Relaxed point defects in LaTaON2 (P1)

Each is one defect in a periodic cell, named by the atoms that it adds and removes. Nearby atoms may have rearranged, and its site needn't be the most stable one. Unless it was free, the lattice is the bulk crystal's, which may come from another functional.

One N vacancy (La16N31O16Ta16), relaxed in r2SCAN:
79
Lattice="-5.7582 -9.8829 0.0004 -5.7591 3.2142 -9.3483 11.5293 -13.0981 9.3484" pbc="T T T"
N -7.15 0.532 -9.166
N -7.222 -2.279 -7.251
La -8.703 -5.027 -7.152
O -6.316 -5.031 -7.181
N -7.358 -7.756 -6.858
Ta -5.748 -6.741 -5.92
Ta -2.876 -1.773 -5.902
N -4.365 -5.57 -5.018
N -7.413 -10.408 -4.866
La -5.765 -3.427 -4.876
N -5.434 -8.276 -4.75
N -2.557 -3.3 -4.731
La -2.901 -8.273 -4.634
N -1.413 -5.941 -4.533
Ta -5.769 -9.959 -3.699
Ta -2.859 -4.98 -3.692
O -4.541 -13.779 -2.761
La -2.986 -11.635 -2.496
O -1.429 -8.67 -2.539
O -3.414 -6.604 -2.469
O 2.331 -6.616 -2.513
La -2.98 -1.755 -2.526
La -0.104 -6.605 -2.418
O -0.546 -11.437 -2.333
N -4.278 -9.395 -2.344
O -0.538 -1.58 -2.347
N -1.607 -14.192 -2.213
N -1.643 -4.314 -2.154
Ta -0.124 -13.268 -1.191
Ta -3.037 -8.358 -1.202
Ta 2.728 -8.363 -1.21
Ta -0.178 -3.403 -1.203
O -4.3 -12.127 -0.47
O 1.478 -12.146 -0.448
O -1.599 -16.936 -0.329
O -1.603 -7.073 -0.302
N 0.355 -14.863 -0.192
La -5.746 -10.005 -0.173
N 0.362 -4.971 -0.155
La -0.015 -9.964 -0.145
N -2.521 -9.873 -0.077
N 3.266 -9.877 -0.077
La 2.882 -14.828 0.013
N -4.485 -7.748 -0.001
N 1.307 -7.742 0.007
La 2.88 -4.93 0.03
N -1.41 -12.584 0.145
Ta 0.016 -16.42 1.076
Ta -2.846 -11.469 1.134
Ta 2.882 -11.473 1.095
Ta 0.02 -6.533 1.074
N 1.258 -10.527 1.945
N 1.31 -20.353 2.029
N -1.46 -15.35 2.085
O 2.335 -13.239 2.084
O 2.301 -3.352 2.076
La 2.781 -8.279 2.219
O 5.22 -8.211 2.233
N 1.416 -15.94 2.306
La -0.073 -13.177 2.328
La 5.674 -13.234 2.32
N 1.41 -6.081 2.351
N 4.105 -10.92 2.537
Ta 2.868 -14.881 3.449
Ta 5.665 -10.023 3.368
La -0.006 -16.543 4.468
N 4.112 -13.661 4.502
N 3.103 -16.488 4.55
N 1.233 -14.26 4.648
N 6.079 -11.456 4.617
N 6.999 -14.251 4.655
La 8.633 -11.483 4.665
N 4.231 -19.112 4.751
Ta 2.957 -18.083 5.748
Ta 5.76 -13.166 5.664
O 6.997 -16.904 6.604
O 4.353 -21.775 6.812
La 5.692 -19.737 6.948
N 7.243 -12.616 7.018
